Relaxed surfaces of SnZn23Be8Te32 (P-42m)

Miller indices refer to the conventional cell with roughly a = 12.0 Å, c = 12.0 Å. A slab's termination, or an adsorbate's site, needn't be the most stable one. Unless it was free, the lattice is the bulk crystal's, which may come from another functional.

A (110) slab (16 Be, 2 Sn, 64 Te and 46 Zn atoms), relaxed in r2SCAN with the first 63 atoms held:
128
Lattice="12.0225 0 0 0 17.096 0 0 0 29.3304" pbc="T T F"
Te 7.458 0 11.418
Te 7.448 8.548 11.414
Zn 3.042 2.183 11.473
Zn 8.981 2.169 11.46
Zn 3.015 6.412 11.504
Zn 9.008 6.41 11.506
Te 1.453 8.548 11.47
Zn 3.015 10.684 11.504
Zn 9.008 10.686 11.506
Zn 3.042 14.913 11.473
Zn 8.981 14.927 11.46
Te 1.437 4.286 11.597
Te 7.422 4.291 11.586
Te 1.437 12.81 11.597
Te 7.422 12.805 11.586
Sn 0 0 13.642
Zn 6.011 0 13.642
Te 4.564 2.224 13.642
Te 10.417 2.523 13.642
Be 6.002 4.274 13.642
Be 12.014 4.377 13.642
Te 4.574 6.319 13.642
Te 10.569 6.375 13.642
Zn 0 8.548 13.642
Zn 6.011 8.548 13.642
Te 10.569 10.721 13.642
Te 4.574 10.777 13.642
Be 12.014 12.719 13.642
Be 6.002 12.822 13.642
Te 10.417 14.573 13.642
Te 4.564 14.872 13.642
Te 1.437 4.286 15.688
Te 7.422 4.291 15.699
Te 1.437 12.81 15.688
Te 7.422 12.805 15.699
Zn 3.042 2.183 15.812
Zn 8.981 2.169 15.825
Zn 3.015 6.412 15.781
Zn 9.008 6.41 15.779
Te 1.453 8.548 15.815
Zn 3.015 10.684 15.781
Zn 9.008 10.686 15.779
Zn 3.042 14.913 15.812
Zn 8.981 14.927 15.825
Te 7.458 0 15.867
Te 7.448 8.548 15.871
Te 1.606 0 16.165
Be 0.008 8.548 17.814
Be 6.02 0 17.917
Te 10.586 2.046 17.929
Te 4.601 2.056 17.934
Zn 0 4.274 17.916
Zn 6.011 4.274 17.916
Te 4.601 6.492 17.899
Te 10.586 6.502 17.904
Be 6.02 8.548 17.916
Te 4.601 10.604 17.899
Te 10.586 10.594 17.904
Zn 0 12.822 17.916
Zn 6.011 12.822 17.916
Te 4.601 15.04 17.934
Te 10.586 15.05 17.929
Be 0.008 0 18.019
Te 1.439 4.271 7.047
Te 7.476 4.293 7.026
Te 1.439 12.825 7.047
Te 7.476 12.803 7.026
Te 1.238 0 7.071
Te 7.244 0 7.231
Te 7.237 8.548 7.24
Te 1.194 8.548 7.26
Zn 2.598 2.083 7.765
Zn 8.605 2.114 7.787
Zn 2.575 6.449 7.803
Zn 8.62 6.456 7.806
Zn 2.575 10.647 7.803
Zn 8.62 10.64 7.806
Zn 2.598 15.013 7.765
Zn 8.605 14.982 7.787
Be 0.027 0 9.199
Zn 0.078 4.275 9.296
Zn 6.094 4.3 9.266
Zn 0.078 12.821 9.296
Zn 6.094 12.796 9.266
Be 6.025 0 9.351
Te 10.632 2.048 9.383
Te 4.637 2.075 9.361
Te 4.602 6.504 9.391
Te 10.627 6.496 9.42
Be 0.019 8.548 9.407
Be 6.015 8.548 9.359
Te 4.602 10.592 9.391
Te 10.627 10.6 9.42
Te 4.637 15.021 9.361
Te 10.632 15.048 9.383
Te 1.609 0 11.101
Te 1.464 8.548 19.836
Te 7.5 0 19.902
Te 7.501 8.548 19.906
Te 1.479 0 20.016
Zn 3.06 2.137 20.126
Zn 9.059 2.145 20.123
Te 1.477 4.274 20.1
Te 7.501 4.298 20.099
Zn 3.059 6.433 20.07
Zn 9.103 6.443 20.109
Zn 3.059 10.663 20.07
Zn 9.103 10.653 20.109
Te 1.477 12.822 20.1
Te 7.501 12.798 20.099
Zn 3.06 14.959 20.126
Zn 9.059 14.951 20.123
Zn 5.595 0 21.649
Be 11.632 4.248 21.615
Be 5.62 4.282 21.585
Zn 5.581 8.548 21.635
Be 5.62 12.814 21.585
Be 11.632 12.848 21.615
Zn 11.578 0 21.731
Te 4.518 2.268 22.323
Te 10.481 2.265 22.343
Te 4.48 6.292 22.296
Te 10.527 6.262 22.304
Te 4.48 10.804 22.296
Te 10.527 10.834 22.304
Te 4.518 14.828 22.323
Te 10.481 14.831 22.343
Sn 0.376 8.548 22.54

A (110) slab (16 Be, 2 Sn, 64 Te and 46 Zn atoms), relaxed in r2SCAN with the first 64 atoms held:
128
Lattice="12.0225 0 0 0 17.096 0 0 0 29.7277" pbc="T T F"
Sn 0 0 11.517
Zn 6.011 0 11.517
Te 4.564 2.224 11.517
Te 10.417 2.523 11.517
Be 6.002 4.274 11.517
Be 12.014 4.377 11.517
Te 4.574 6.319 11.517
Te 10.569 6.375 11.517
Zn 0 8.548 11.517
Zn 6.011 8.548 11.517
Te 10.569 10.721 11.517
Te 4.574 10.777 11.517
Be 12.014 12.719 11.517
Be 6.002 12.822 11.517
Te 10.417 14.573 11.517
Te 4.564 14.872 11.517
Te 1.437 4.286 13.562
Te 7.422 4.291 13.573
Te 1.437 12.81 13.562
Te 7.422 12.805 13.573
Te 7.458 0 13.741
Zn 3.042 2.183 13.686
Zn 8.981 2.169 13.699
Zn 3.015 6.412 13.655
Zn 9.008 6.41 13.653
Te 1.453 8.548 13.689
Te 7.448 8.548 13.745
Zn 3.015 10.684 13.655
Zn 9.008 10.686 13.653
Zn 3.042 14.913 13.686
Zn 8.981 14.927 13.699
Te 1.606 0 14.04
Be 0.008 8.548 15.688
Be 6.02 0 15.791
Te 10.586 2.046 15.803
Te 4.601 2.056 15.808
Zn 0 4.274 15.791
Zn 6.011 4.274 15.791
Te 4.601 6.492 15.774
Te 10.586 6.502 15.778
Be 6.02 8.548 15.791
Te 4.601 10.604 15.774
Te 10.586 10.594 15.778
Zn 0 12.822 15.791
Zn 6.011 12.822 15.791
Te 4.601 15.04 15.808
Te 10.586 15.05 15.803
Be 0.008 0 15.893
Te 1.606 8.548 17.542
Te 7.448 0 17.836
Te 7.458 8.548 17.84
Te 1.453 0 17.892
Zn 3.015 2.136 17.926
Zn 9.008 2.138 17.929
Zn 3.042 6.365 17.896
Zn 8.981 6.379 17.882
Zn 3.042 10.731 17.896
Zn 8.981 10.717 17.882
Zn 3.015 14.96 17.926
Zn 9.008 14.958 17.929
Te 1.437 4.262 18.019
Te 7.422 4.257 18.009
Te 1.437 12.834 18.019
Te 7.422 12.839 18.009
Te 4.579 2.034 7.058
Te 10.463 2.044 7.084
Te 10.502 6.537 7.115
Te 4.46 6.552 7.077
Te 4.46 10.544 7.077
Te 10.502 10.559 7.115
Te 4.579 15.062 7.058
Te 10.463 15.052 7.084
Be 11.591 0 7.701
Zn 5.592 4.319 7.728
Zn 5.592 12.777 7.728
Be 5.66 0 7.804
Zn 11.594 4.278 7.782
Be 5.587 8.548 7.81
Be 11.622 8.548 7.837
Zn 11.594 12.818 7.782
Te 1.609 0 8.888
Te 7.501 0 9.347
Zn 3.103 2.166 9.253
Zn 9.01 2.191 9.268
Zn 3.056 6.412 9.31
Zn 9.053 6.421 9.316
Te 1.473 8.548 9.327
Te 7.458 8.548 9.317
Zn 3.056 10.684 9.31
Zn 9.053 10.675 9.316
Zn 3.103 14.93 9.253
Zn 9.01 14.905 9.268
Te 1.485 4.274 9.524
Te 7.447 4.312 9.511
Te 1.485 12.822 9.524
Te 7.447 12.784 9.511
Te 4.589 2.226 20.048
Te 10.635 2.23 20.041
Te 4.558 6.348 20.046
Te 10.602 6.29 19.989
Te 4.558 10.748 20.046
Te 10.602 10.806 19.989
Te 4.589 14.869 20.048
Te 10.635 14.866 20.041
Zn 6.065 0 20.136
Be 0.047 4.277 20.095
Be 5.978 4.296 20.071
Zn 6.055 8.548 20.121
Be 0.047 12.819 20.095
Be 5.978 12.8 20.071
Zn 0.086 0 20.183
Sn 0.479 8.548 20.316
Zn 8.595 2.176 21.618
Zn 8.583 6.392 21.615
Zn 8.583 10.704 21.615
Zn 8.595 14.92 21.618
Zn 2.563 2.211 21.669
Zn 2.563 14.885 21.669
Zn 2.802 6.522 22.013
Zn 2.802 10.574 22.013
Te 7.224 4.283 22.176
Te 1.266 4.383 22.203
Te 1.266 12.713 22.203
Te 7.224 12.813 22.176
Te 1.448 0 22.428
Te 7.45 0 22.373
Te 7.435 8.548 22.377
Te 2.492 8.548 23.505

A (101) slab (16 Be, 2 Sn, 64 Te and 46 Zn atoms), relaxed in r2SCAN with the first 63 atoms held:
128
Lattice="12.0887 0 0 0 17.0492 0 0 0 29.3508" pbc="T T F"
Te 10.504 6.316 11.435
Te 4.488 14.832 11.407
Te 10.516 14.852 11.439
Zn 0 4.192 11.522
Zn 6.044 4.192 11.522
Te 4.508 6.306 11.469
Zn 6.043 8.461 11.528
Zn 0 12.717 11.522
Zn 6.044 12.717 11.522
Zn 6.043 16.972 11.515
Zn 12.079 16.992 11.457
Te 4.508 2.078 11.574
Te 10.504 2.068 11.608
Zn 12.079 8.441 11.586
Te 4.488 10.601 11.636
Te 10.516 10.581 11.605
Te 1.784 0.039 13.387
Te 7.611 0.017 13.648
Be 3.095 2.095 13.596
Be 8.994 2.107 13.607
Te 1.584 4.094 13.645
Te 7.581 4.128 13.635
Be 9.066 10.567 13.647
Te 7.601 12.591 13.636
Zn 3.077 14.804 13.634
Zn 9.012 14.817 13.62
Zn 3.022 6.319 13.658
Zn 9.067 6.317 13.66
Te 1.58 8.54 13.686
Te 7.62 8.535 13.654
Be 3.022 10.58 13.659
Te 1.573 12.622 13.657
Te 4.477 2.043 15.685
Te 10.305 2.304 15.664
Te 10.508 10.529 15.687
Te 4.468 10.562 15.691
Zn 0.01 4.233 15.771
Zn 6.046 4.175 15.79
Zn 0 8.431 15.784
Zn 6.044 8.431 15.784
Zn 0.01 12.629 15.797
Zn 6.046 12.687 15.777
Sn 0 16.956 15.784
Zn 6.044 16.956 15.784
Te 4.468 6.3 15.876
Te 10.508 6.333 15.881
Te 10.305 14.558 15.903
Te 4.477 14.819 15.882
Zn 9.012 2.045 17.947
Zn 3.077 2.058 17.934
Te 1.573 4.24 17.911
Te 7.601 4.271 17.931
Be 3.022 6.282 17.909
Be 9.066 6.294 17.921
Te 1.58 8.322 17.881
Te 7.62 8.327 17.914
Zn 3.022 10.543 17.91
Zn 9.067 10.545 17.907
Te 7.581 12.734 17.932
Te 1.584 12.768 17.922
Te 7.611 16.845 17.92
Be 3.095 14.767 17.972
Be 8.994 14.755 17.96
Sn 0.315 8.337 6.842
Te 4.484 2.066 7.066
Te 10.499 2.062 7.055
Te 4.45 10.582 7.099
Te 10.53 10.575 7.08
Te 4.233 6.324 7.295
Te 10.312 6.33 7.275
Te 4.261 14.839 7.256
Te 10.277 14.835 7.256
Zn 5.63 4.23 7.845
Zn 11.67 4.215 7.819
Zn 5.616 8.419 7.843
Zn 5.63 12.744 7.847
Zn 11.677 12.753 7.809
Zn 5.627 16.943 7.83
Zn 11.657 16.938 7.777
Zn 3.089 2.061 9.3
Zn 9.137 2.069 9.308
Zn 9.172 10.553 9.317
Te 1.603 16.892 9.348
Te 1.611 4.278 9.423
Te 7.674 4.296 9.413
Be 3.042 6.343 9.436
Be 9.091 6.356 9.388
Te 7.654 8.376 9.421
Zn 3.096 10.554 9.362
Te 1.61 12.789 9.419
Te 7.673 12.777 9.419
Be 3.02 14.838 9.363
Be 9.067 14.838 9.381
Te 7.659 16.894 9.418
Te 1.591 8.36 9.49
Te 1.776 16.822 18.216
Te 4.499 6.288 19.908
Te 10.567 6.284 19.892
Te 10.558 14.806 19.91
Te 4.569 14.766 19.963
Te 4.531 2.045 20.139
Te 10.56 2.009 20.091
Zn 0.05 4.152 20.109
Zn 6.104 4.183 20.145
Zn 0.064 8.413 20.082
Zn 6.091 8.407 20.109
Te 4.487 10.527 20.108
Te 10.556 10.543 20.08
Zn 0.051 12.679 20.114
Zn 6.096 16.938 20.127
Zn 6.112 12.626 20.159
Zn 0.058 16.923 20.255
Be 2.636 2.018 21.627
Be 8.685 2.02 21.595
Zn 2.584 6.29 21.643
Zn 8.666 6.284 21.641
Be 2.607 10.54 21.597
Be 8.692 10.532 21.591
Zn 2.621 14.819 21.674
Zn 8.652 14.792 21.657
Te 7.567 0.01 22.319
Te 1.494 4.03 22.312
Te 7.581 4.033 22.329
Te 1.475 8.538 22.31
Te 7.556 8.53 22.303
Te 7.584 12.528 22.345
Te 1.5 12.559 22.314
Te 1.544 0.015 22.435
